Relaxed structures: Pn-3m Cu2O(110) on Fd-3m ZnGa2O4(110)

2 cells of Cu2O(110) on 1 of ZnGa2O4(110), with [1-10] along [1-10]; the film is strained by −1.8% and −1.8% in the plane and +3.2% along its normal. The learned potential PET-MAD placed the film on the substrate, for up to three pairs of terminations. DFT then relaxed up to 6 Å on each side of the interface, with the rest of the substrate held and the rest of the film rigid, and the same atoms of each slab alone.

The strained slab of Pn-3m Cu2O(110) alone (64 Cu and 32 O atoms), relaxed in r2SCAN+rVV10:
96
Lattice="5.8848 0 0 0 8.3223 0 0 0 35.84" pbc="T T F"
Cu 1.975 0.026 6.595
Cu 4.915 4.188 6.597
O 0.429 1.043 6.835
O 0.577 5.204 6.838
O 3.519 7.333 6.85
O 3.371 3.172 6.853
Cu 4.672 1.848 7.073
Cu 1.727 2.367 7.072
Cu 2.218 6.009 7.074
Cu 5.163 6.529 7.075
Cu 0.37 0.162 8.497
Cu 3.313 4.07 8.505
Cu 0.64 4.322 8.498
Cu 3.581 8.23 8.502
O 3.417 1.016 9.988
Cu 1.944 2.121 9.98
Cu 4.888 2.125 9.979
O 0.475 3.232 9.996
O 3.486 5.178 9.989
Cu 2.015 6.287 9.979
Cu 4.959 6.283 9.978
O 0.543 7.394 9.996
Cu 0.513 0.049 11.539
Cu 3.455 0.05 11.538
Cu 0.513 4.21 11.539
Cu 3.455 4.211 11.538
O 0.512 1.039 13.086
Cu 1.982 2.132 13.085
Cu 4.924 2.129 13.084
O 3.453 3.222 13.085
O 0.512 5.2 13.086
Cu 1.982 6.293 13.085
Cu 4.924 6.29 13.084
O 3.453 7.383 13.085
Cu 0.513 0.05 14.632
Cu 3.456 0.049 14.633
Cu 0.513 4.211 14.632
Cu 3.456 4.21 14.633
O 3.454 1.039 16.18
Cu 1.982 2.129 16.178
Cu 4.924 2.132 16.179
O 0.511 3.222 16.179
O 3.454 5.2 16.18
Cu 1.982 6.29 16.178
Cu 4.924 6.293 16.179
O 0.511 7.383 16.179
Cu 0.513 0.049 17.727
Cu 3.455 0.05 17.726
Cu 0.513 4.21 17.727
Cu 3.455 4.211 17.726
O 0.512 1.039 19.273
Cu 1.982 2.132 19.273
Cu 4.924 2.129 19.272
O 3.453 3.222 19.273
O 0.512 5.2 19.273
Cu 1.982 6.293 19.273
Cu 4.924 6.29 19.272
O 3.453 7.383 19.273
Cu 0.513 0.05 20.82
Cu 3.456 0.049 20.821
Cu 0.513 4.211 20.82
Cu 3.456 4.21 20.821
O 3.454 1.039 22.368
Cu 1.982 2.129 22.366
Cu 4.924 2.132 22.367
O 0.511 3.222 22.367
O 3.454 5.2 22.368
Cu 1.982 6.29 22.366
Cu 4.924 6.293 22.367
O 0.511 7.383 22.367
Cu 0.513 0.049 23.915
Cu 3.455 0.05 23.914
Cu 0.513 4.21 23.915
Cu 3.455 4.211 23.914
O 0.51 1.057 25.432
Cu 4.935 2.172 25.445
O 0.51 5.218 25.432
Cu 4.935 6.333 25.445
Cu 1.972 2.167 25.451
O 3.452 3.253 25.468
Cu 1.972 6.328 25.451
O 3.452 7.414 25.468
Cu 0.51 4.081 26.886
Cu 0.51 8.242 26.886
Cu 3.45 0.122 27.009
Cu 3.45 4.283 27.009
Cu 2.082 2.323 28.361
Cu 4.805 2.321 28.357
Cu 2.082 6.484 28.361
Cu 4.805 6.483 28.357
O 3.443 1.152 28.505
O 3.443 5.313 28.505
O 0.502 3.253 28.57
O 0.502 7.415 28.57
Cu 0.502 0.836 29.259
Cu 0.502 4.997 29.259
